Relaxed structures from a DFT study of randomly placed P atoms on Si sites in CoSi (P213); 6.2 per 100 lattice sites, or 12% of the Si sites

They can include metastable forms, forms that only their symmetry keeps from distorting, and reference structures, such as a clean host or a free molecule. Many lattices were held, and may come from another functional. Learned potentials proposed many of the starting structures, and made any amorphous part.

A periodic cell (96 Co, 12 P and 84 Si atoms), relaxed in PBEsol with the lattice free:
192
Lattice="-0.0169 -8.7627 -8.7604 -0.0071 -8.7631 8.761 -13.1353 -0.0179 -0.0073" pbc="T T T"
Si -10.273 -8.082 -7.262
Si -5.887 -8.053 -7.255
Co -0.665 -10.319 -7.203
Si -1.51 -8.109 -7.235
Co -7.236 -9.429 -5.962
Si -12.465 -11.655 -5.883
Co -11.588 -9.427 -5.943
Co -2.871 -9.431 -5.888
Si -12.458 -7.266 -5.903
Si -8.085 -7.266 -5.877
Si -3.717 -7.291 -5.847
Si -9.458 -9.461 -5.066
Si -5.104 -9.483 -5.106
Si -0.676 -9.438 -5.08
Si -9.454 -5.073 -5.063
Si -5.066 -5.081 -5.061
Si -0.71 -5.1 -5.064
Co -5.943 -11.656 -5.033
Co -10.319 -11.63 -4.988
Co -1.607 -11.572 -4.982
Co -10.312 -7.227 -5.028
Co -5.938 -7.241 -4.988
Co -1.569 -7.235 -5.022
Co -3.765 -12.549 -3.754
Co -12.48 -12.51 -3.731
Co -8.177 -12.529 -3.71
Si -11.667 -10.259 -3.703
Si -7.285 -10.318 -3.72
P -2.912 -10.26 -3.688
Co -3.78 -8.156 -3.691
Co -12.493 -8.128 -3.747
Co -8.096 -8.141 -3.73
Si -11.644 -5.903 -3.7
Si -7.278 -5.867 -3.7
Si -2.874 -5.887 -3.713
Co -3.729 -3.754 -3.743
P -10.276 -12.463 -2.882
Si -5.918 -12.466 -2.854
Si -1.501 -12.464 -2.859
Co -5.012 -10.32 -2.867
Co -0.702 -10.293 -2.85
Si -10.27 -8.097 -2.879
P -5.917 -8.091 -2.903
Si -1.482 -8.061 -2.883
Si -10.302 -3.723 -2.898
Si -5.86 -3.707 -2.897
Si -1.517 -3.701 -2.867
Co -9.418 -14.708 -2.808
Co -0.69 -14.684 -2.835
Co -9.43 -10.363 -2.835
Co -5.012 -6.011 -2.81
Co -9.411 -5.941 -2.837
Co -0.658 -5.925 -2.83
Co -11.579 -13.765 -1.582
Co -2.858 -13.826 -1.561
Co -7.176 -9.401 -1.594
Co -2.87 -9.394 -1.585
Co -11.609 -5.04 -1.553
Co -7.227 -4.996 -1.56
Si -12.475 -16.017 -1.501
Co -7.25 -13.838 -1.549
Si -3.72 -11.677 -1.496
Si -12.502 -11.638 -1.521
Si -8.065 -11.646 -1.485
Co -11.613 -9.434 -1.529
Si -12.458 -7.272 -1.51
Si -8.092 -7.254 -1.502
P -3.668 -7.26 -1.473
Co -2.862 -5.063 -1.538
Si -12.46 -2.894 -1.5
P -8.099 -2.911 -1.54
Si -3.702 -2.882 -1.509
Co -10.295 -15.984 -0.659
Co -5.982 -15.984 -0.674
Si -9.461 -13.823 -0.653
Si -5.106 -13.847 -0.714
Si -0.667 -13.809 -0.689
Co -10.338 -11.588 -0.655
Si -5.074 -9.5 -0.664
Si -9.419 -9.449 -0.716
Si -0.729 -9.439 -0.7
Co -5.898 -7.235 -0.692
Si -9.472 -5.1 -0.682
Si -0.699 -5.063 -0.677
Si -5.092 -5.047 -0.685
Co -10.282 -2.857 -0.666
Co -6.028 -2.787 -0.662
Si -0.695 -0.686 -0.671
Co -1.603 -15.942 -0.604
Co -5.933 -11.622 -0.643
Co -1.572 -11.595 -0.648
Co -10.317 -7.242 -0.645
Co -1.585 -7.216 -0.649
Co -1.562 -2.842 -0.637
Co -12.512 -16.887 0.635
Co -8.121 -16.901 0.608
Co -3.729 -12.565 0.635
Co -8.113 -12.503 0.646
Co -12.492 -8.172 0.632
Co -8.105 -8.129 0.627
Co -3.734 -8.118 0.6
Co -12.497 -3.752 0.646
Co -8.113 -3.707 0.597
Co -3.753 -3.737 0.635
Co -3.751 -16.86 0.659
Si -11.651 -14.652 0.673
P -2.899 -14.657 0.702
Si -7.255 -14.642 0.714
Co -12.477 -12.466 0.664
P -11.625 -10.257 0.656
Si -7.262 -10.277 0.685
Si -2.875 -10.282 0.687
Si -11.642 -5.905 0.681
Si -7.252 -5.897 0.662
Si -2.869 -5.865 0.726
Si -11.635 -1.529 0.677
P -7.266 -1.473 0.706
Si -2.884 -1.501 0.69
Co -9.407 -14.706 1.547
Co -5.003 -14.701 1.539
Co -0.685 -14.683 1.53
Si -10.24 -12.49 1.495
Si -5.885 -12.467 1.515
Si -1.511 -12.45 1.499
Co -9.442 -10.318 1.519
Co -5.017 -10.326 1.542
Si -10.25 -8.074 1.509
Si -5.887 -8.084 1.482
Si -1.498 -8.079 1.511
Co -9.389 -5.935 1.531
Si -10.262 -3.707 1.495
Si -5.901 -3.703 1.467
Si -1.519 -3.698 1.524
Co -9.361 -1.564 1.526
Co -5.069 -1.544 1.507
Co -0.578 -10.332 1.559
Co -5.028 -5.921 1.563
Co -0.653 -5.928 1.559
Co -11.624 -13.769 2.822
Co -7.221 -13.792 2.849
Co -2.846 -13.815 2.8
Co -11.605 -9.463 2.799
Co -7.217 -9.406 2.829
Co -2.823 -9.422 2.818
Si -3.691 -7.3 2.837
Co -11.587 -5.043 2.828
Co -7.196 -5.033 2.827
Si -3.71 -2.874 2.836
P -12.463 -11.679 2.908
Si -3.69 -11.652 2.876
Si -8.087 -11.635 2.876
Si -12.459 -7.284 2.869
Si -8.075 -7.274 2.871
Co -2.877 -5.038 2.891
Si -8.092 -2.916 2.892
Co -10.355 -11.605 3.719
Co -5.929 -11.603 3.734
Co -1.521 -11.606 3.721
Si -9.449 -9.464 3.694
Si -5.058 -9.45 3.686
Si -0.704 -9.425 3.709
Co -10.307 -7.243 3.729
Co -5.911 -7.186 3.722
Si -9.445 -5.109 3.675
P -5.101 -5.074 3.661
Si -0.671 -5.039 3.69
Co -1.578 -7.182 3.764
Co -12.519 -12.51 4.986
Co -8.134 -12.485 5.043
Si -7.247 -10.254 5.047
Co -12.505 -8.135 5.017
Co -3.718 -8.098 5.014
Si -11.636 -10.27 5.089
Si -2.873 -10.274 5.058
Co -8.12 -8.114 5.06
Si -11.65 -5.927 5.051
Si -7.278 -5.899 5.053
P -2.858 -5.889 5.091
Co -9.388 -10.344 5.949
Co -5.026 -10.31 5.918
Co -0.652 -10.316 5.932
Si -10.293 -8.099 5.873
Si -5.868 -8.091 5.857
Si -1.496 -8.095 5.912
Co -4.997 -5.922 5.864
Co -11.615 -9.414 7.219
Co -7.256 -9.397 7.23
Co -2.842 -9.41 7.214
Si -3.723 -7.287 7.249
P -8.079 -7.279 7.257
Si -9.507 -9.453 8.076
Si -5.058 -9.434 8.055

A periodic cell (96 Co, 12 P and 84 Si atoms), relaxed in PBEsol with the lattice free:
192
Lattice="4.3801 -8.7547 4.3717 13.1426 4.3807 0.0042 0 4.393 13.1462" pbc="T T T"
Co 5.026 0.674 0.607
Si 10.271 2.909 0.71
Co 3.729 -1.539 1.542
Si 2.884 0.699 1.507
Si 7.259 0.686 1.491
Si 11.638 0.722 1.52
Co 8.124 2.823 1.558
Co 12.493 2.842 1.563
Co 10.302 -0.661 2.81
Co 1.558 -0.626 2.838
Co 5.931 -0.644 2.804
Co 14.683 -0.636 2.831
Co 10.311 3.748 2.849
Si 5.038 -2.866 2.872
Si 9.454 -2.905 2.882
Si 5.089 1.487 2.877
Si 9.456 1.506 2.885
Si 13.836 1.523 2.883
Si 8.069 -0.69 3.636
Si 3.701 -5.066 3.683
Si 8.087 -5.042 3.74
Co 2.828 -2.83 3.743
Co 7.225 -2.832 3.68
Co 15.971 -2.84 3.693
Si 3.7 -0.671 3.699
Si 12.479 -0.675 3.656
Co 2.861 1.589 3.744
Si 8.076 3.697 3.702
Si 12.461 3.71 3.7
Co 11.565 -2.799 3.763
Co 7.23 1.528 3.772
Co 11.591 1.543 3.796
Co 5.033 -8.098 5.01
Co 5.037 -3.736 5.007
Co 13.778 -3.717 5.022
Si 5.88 -1.52 5.032
Co 0.641 0.646 5.024
Co 9.418 0.608 5.035
Co 5.064 0.653 5.035
Co 13.758 0.655 5.041
Si 5.903 -5.875 5.056
Si 10.283 -5.855 5.099
Co 9.422 -3.683 5.051
Si 1.511 -1.493 5.07
P 10.253 -1.507 5.068
Si 14.648 -1.498 5.058
Si 5.893 2.89 5.084
Si 10.254 2.908 5.07
Co 3.75 -5.916 5.911
Si 2.89 -3.691 5.88
Si 11.653 -3.699 5.916
Si 16.02 -3.673 5.874
Si 7.254 -3.649 5.852
Co 3.748 -1.534 5.924
Co 8.146 -1.501 5.895
Co 12.457 -1.494 5.905
Si 2.883 0.687 5.884
P 7.281 0.695 5.872
P 11.686 0.737 5.893
Co 8.116 2.797 5.936
Co 3.729 2.853 5.904
Si 11.627 5.085 5.862
Co 8.135 -5.893 5.965
Co 12.497 2.83 5.973
Si 5.077 -7.238 7.247
Co 5.983 -5.006 7.218
Co 10.279 -5.012 7.247
Si 5.088 -2.861 7.242
Si 13.824 -2.851 7.242
Co 1.522 -0.641 7.222
Co 5.983 -0.612 7.171
Co 10.36 -0.589 7.151
Co 14.691 -0.639 7.208
Si 0.692 1.522 7.242
Co 10.341 3.739 7.242
Co 5.902 3.782 7.219
Si 9.456 -2.84 7.271
Si 5.039 1.522 7.263
Si 9.458 1.535 7.292
Si 13.885 1.499 7.28
Si 3.71 -5.056 8.056
P 8.074 -5.057 8.075
Co 2.864 -2.825 8.111
Co 7.241 -2.844 8.105
Co 11.598 -2.816 8.111
Co 15.976 -2.811 8.103
Si 3.708 -0.676 8.064
Si 8.099 -0.696 8.093
Si 12.49 -0.679 8.098
Co 2.822 1.542 8.122
Co 7.211 1.549 8.088
Co 11.632 1.589 8.111
Si 3.672 3.676 8.089
Si 8.073 3.699 8.081
P 12.456 3.691 8.072
Co 11.6 5.891 8.114
Co 5.036 -3.728 9.389
Co 9.378 -3.736 9.407
Co 13.782 -3.723 9.4
Si 5.898 -1.498 9.433
Si 10.285 -1.486 9.422
Si 14.649 -1.488 9.446
Co 5.025 0.644 9.398
Co 9.408 0.645 9.4
Co 13.793 0.673 9.448
Si 5.869 2.877 9.442
Si 14.691 2.88 9.444
Co 9.409 5.029 9.439
Co 13.751 4.99 9.384
Si 5.863 -5.884 9.452
Si 1.484 2.871 9.45
Si 10.254 2.873 9.485
Si 11.652 -3.695 10.243
Si 7.245 5.049 10.235
Si 7.218 -3.686 10.273
Co 8.157 -1.577 10.33
Co 3.746 -1.545 10.317
Co 12.496 -1.538 10.315
Co 16.87 -1.536 10.301
Si 2.865 0.68 10.269
Si 7.247 0.679 10.252
Si 11.615 0.684 10.266
Si 16.049 0.687 10.255
Co 3.725 2.836 10.313
Co 8.095 2.83 10.314
Co 12.515 2.821 10.324
Si 11.641 5.074 10.284
Co 12.474 7.246 10.312
Co 5.915 -5.013 11.599
Si 5.065 -2.867 11.639
P 9.444 -2.882 11.647
Si 13.824 -2.873 11.637
Co 10.292 -0.661 11.604
Co 5.933 -0.642 11.595
Co 14.669 -0.595 11.598
Si 5.051 1.503 11.636
Si 9.428 1.493 11.62
Co 1.535 3.747 11.595
Co 14.669 3.712 11.604
Co 5.881 3.796 11.584
Co 10.278 3.76 11.634
Si 13.82 5.893 11.627
P 13.828 1.513 11.652
P 9.45 5.884 11.653
Si 16.832 -0.701 12.432
Si 8.015 3.687 12.442
Co 7.241 -2.83 12.497
Co 11.552 -2.832 12.477
Si 3.691 -0.68 12.462
Si 8.072 -0.675 12.455
Si 12.436 -0.697 12.471
Co 2.818 1.536 12.499
Co 7.194 1.536 12.531
Co 15.929 1.547 12.532
Co 11.578 1.577 12.518
Si 3.663 3.682 12.468
Si 12.453 3.744 12.454
Co 7.205 5.936 12.478
Co 11.536 5.953 12.49
Si 12.463 8.082 12.485
Co 4.967 -3.725 13.789
Co 9.393 -3.693 13.772
Si 5.875 -1.522 13.813
Si 10.286 -1.464 13.834
Si 14.649 -1.503 13.785
Co 5.043 0.648 13.796
Co 9.393 0.678 13.802
Co 13.792 0.675 13.76
Si 1.502 2.894 13.835
Si 5.85 2.908 13.808
P 10.26 2.894 13.831
Si 14.622 2.933 13.848
Co 9.405 5.012 13.753
Co 13.765 5.058 13.787
Si 7.232 -3.689 14.634
P 7.267 0.7 14.628
P 16.018 0.708 14.647
Co 3.721 -1.57 14.69
Co 12.53 -1.572 14.722
Co 8.144 -1.528 14.71
Si 2.877 0.701 14.65
Si 11.655 0.668 14.67
Co 8.142 2.808 14.65
Co 12.447 2.852 14.668
Co 5.973 -0.6 15.937
Co 14.695 -0.609 15.937
P 9.448 -2.852 16.025
Si 5.104 -2.84 16.031
Co 10.299 -0.663 15.997
Si 13.794 1.538 16.024
Co 7.262 -2.806 16.868
Si 12.448 -0.646 16.855

A periodic cell (96 Co, 12 P and 84 Si atoms), relaxed in PBEsol with the lattice free:
192
Lattice="-0.0104 -8.763 -8.7658 -0.001 -8.7616 8.7645 -13.1463 -4.3897 -0.0073" pbc="T T T"
Co -12.459 -12.509 -8.138
Si -2.878 -10.273 -8.081
P -10.27 -12.459 -7.291
Si -1.475 -8.101 -7.287
Co -9.44 -10.367 -7.223
Co -5.051 -10.34 -7.217
Co -0.653 -10.316 -7.228
Co -11.564 -13.766 -5.993
Co -7.205 -13.779 -6.002
Si -12.48 -11.633 -5.897
Si -8.089 -11.634 -5.86
Si -3.681 -11.64 -5.893
Co -7.236 -9.411 -5.92
Co -2.849 -9.398 -5.91
P -3.672 -7.31 -5.897
Si -9.458 -13.841 -5.079
Si -5.041 -13.833 -5.062
Co -10.312 -11.616 -5.054
Co -5.927 -11.624 -5.06
Si -9.468 -9.456 -5.076
Si -5.113 -9.465 -5.081
Si -0.653 -9.433 -5.093
Co -1.574 -11.551 -4.994
Co -5.894 -7.177 -5.043
Co -1.585 -7.225 -5.048
Co -8.089 -12.562 -3.75
Co -12.503 -12.494 -3.754
Co -8.122 -8.122 -3.757
Co -3.729 -8.142 -3.785
Co -12.504 -16.881 -3.748
P -7.263 -14.656 -3.677
Si -11.649 -14.646 -3.706
Si -2.889 -14.647 -3.696
Co -3.722 -12.464 -3.735
Si -11.641 -10.275 -3.707
Si -7.258 -10.282 -3.7
P -2.877 -10.254 -3.685
Co -12.553 -8.134 -3.738
Si -2.86 -5.899 -3.681
Si -10.272 -16.84 -2.874
Co -9.367 -14.695 -2.851
Co -5.058 -14.702 -2.854
Si -10.265 -12.463 -2.89
Si -1.491 -12.473 -2.861
Si -5.859 -12.442 -2.88
Co -4.993 -10.296 -2.863
Co -0.674 -10.293 -2.85
Si -10.289 -8.082 -2.918
Si -5.892 -8.073 -2.889
Si -1.481 -8.042 -2.87
Co -5.028 -5.913 -2.89
P -1.488 -3.713 -2.868
Co -0.641 -14.687 -2.832
Co -9.402 -10.315 -2.814
Co -0.646 -5.886 -2.829
Co -11.6 -18.172 -1.557
Co -11.592 -13.784 -1.562
Co -7.208 -13.817 -1.578
Co -2.848 -13.798 -1.556
Co -7.245 -9.413 -1.556
Co -2.843 -9.403 -1.598
Si -8.089 -7.262 -1.558
Co -2.816 -4.996 -1.575
Co -7.235 -18.217 -1.527
Si -12.473 -16.014 -1.518
Si -8.093 -16.049 -1.475
Si -3.71 -16.025 -1.5
Si -8.061 -11.678 -1.516
Si -12.457 -11.638 -1.512
Si -3.699 -11.65 -1.489
Co -11.561 -9.418 -1.539
Si -12.447 -7.274 -1.503
Si -3.709 -7.25 -1.516
Co -7.244 -4.996 -1.53
Si -3.726 -2.879 -1.47
Si -9.484 -18.194 -0.668
Si -5.079 -18.216 -0.674
Si -9.448 -13.83 -0.685
Si -5.065 -13.847 -0.689
Si -0.696 -13.827 -0.691
Co -5.922 -11.598 -0.669
P -9.45 -9.47 -0.699
Si -5.078 -9.433 -0.704
Si -0.695 -9.443 -0.691
Co -10.292 -7.28 -0.656
Si -9.493 -5.118 -0.727
Si -5.042 -5.077 -0.736
Co -1.552 -2.857 -0.669
Co -10.324 -15.972 -0.646
Co -5.936 -15.986 -0.632
Co -1.553 -15.993 -0.65
Co -10.287 -11.561 -0.645
Co -1.56 -11.587 -0.645
Co -5.974 -7.177 -0.639
Co -1.562 -7.209 -0.647
Si -0.674 -5.087 -0.649
Co -5.979 -2.858 -0.598
Co -12.529 -16.879 0.636
Co -12.518 -12.503 0.631
Co -3.738 -12.515 0.643
Co -12.501 -8.136 0.646
Co -8.142 -8.127 0.613
Co -3.757 -8.113 0.637
Co -8.128 -3.77 0.632
Si -11.668 -19.014 0.661
Si -7.295 -18.999 0.71
Co -8.147 -16.88 0.66
Co -3.743 -16.889 0.68
Si -11.662 -14.651 0.678
Si -7.258 -14.649 0.695
Si -2.871 -14.649 0.666
Co -8.109 -12.498 0.665
Si -11.659 -10.287 0.711
Si -7.23 -10.267 0.659
Si -2.882 -10.254 0.683
Si -11.651 -5.933 0.653
P -7.294 -5.914 0.676
Si -2.893 -5.889 0.687
Co -3.781 -3.743 0.66
Si -10.297 -16.832 1.505
Si -5.922 -16.848 1.5
Co -9.408 -14.685 1.55
Co -0.663 -14.695 1.538
Si -10.293 -12.472 1.483
Si -5.871 -12.46 1.454
Si -1.528 -12.464 1.517
Co -9.376 -10.33 1.54
Co -5.031 -10.306 1.537
Si -10.277 -8.08 1.525
Si -5.897 -8.091 1.513
Si -1.523 -8.077 1.511
Co -9.383 -5.913 1.51
Co -5.083 -5.901 1.522
P -5.862 -3.674 1.512
Si -1.506 -3.696 1.511
Co -4.998 -14.712 1.618
Co -0.67 -10.313 1.558
Co -0.658 -5.931 1.565
Co -11.616 -18.176 2.823
Co -11.611 -13.791 2.823
Co -7.202 -13.744 2.85
Si -3.7 -11.634 2.842
Co -11.589 -9.414 2.841
Co -7.246 -9.449 2.832
Co -2.837 -5.026 2.833
Si -12.488 -16.028 2.87
Si -8.085 -16.011 2.879
Co -2.891 -13.824 2.861
Si -12.458 -11.64 2.878
P -8.083 -11.65 2.884
Co -2.856 -9.41 2.868
Si -12.459 -7.259 2.877
Si -8.103 -7.296 2.864
Si -3.718 -7.248 2.869
Co -10.337 -15.99 3.727
Si -9.474 -13.851 3.698
P -5.087 -13.801 3.7
Si -0.705 -13.84 3.667
Co -10.265 -11.602 3.716
Co -5.954 -11.629 3.713
Si -9.456 -9.436 3.72
Si -5.109 -9.44 3.674
Si -0.681 -9.434 3.684
Co -10.303 -7.208 3.738
Co -1.562 -7.214 3.745
Si -0.688 -5.06 3.706
Co -1.602 -11.587 3.812
Co -5.982 -7.182 3.758
Si -11.675 -14.664 5.05
Co -12.506 -12.507 5.016
Co -8.115 -12.48 5.022
Co -3.737 -12.489 5.012
Co -8.103 -8.1 5.043
Co -3.749 -8.146 5.018
Si -7.285 -14.65 5.074
Si -11.626 -10.277 5.064
Si -7.241 -10.246 5.069
P -2.914 -10.225 5.063
Co -9.428 -14.7 5.907
Si -10.298 -12.479 5.859
Si -5.882 -12.452 5.894
Co -5.001 -10.322 5.916
Co -0.7 -10.347 5.918
Si -5.882 -8.105 5.914
Si -1.494 -8.054 5.894
Co -9.372 -10.355 5.97
Co -11.617 -13.813 7.199
Co -2.845 -9.424 7.181
P -8.08 -11.656 7.283
Si -12.445 -11.643 7.251
Co -10.275 -11.633 8.135
Si -0.686 -9.455 8.069
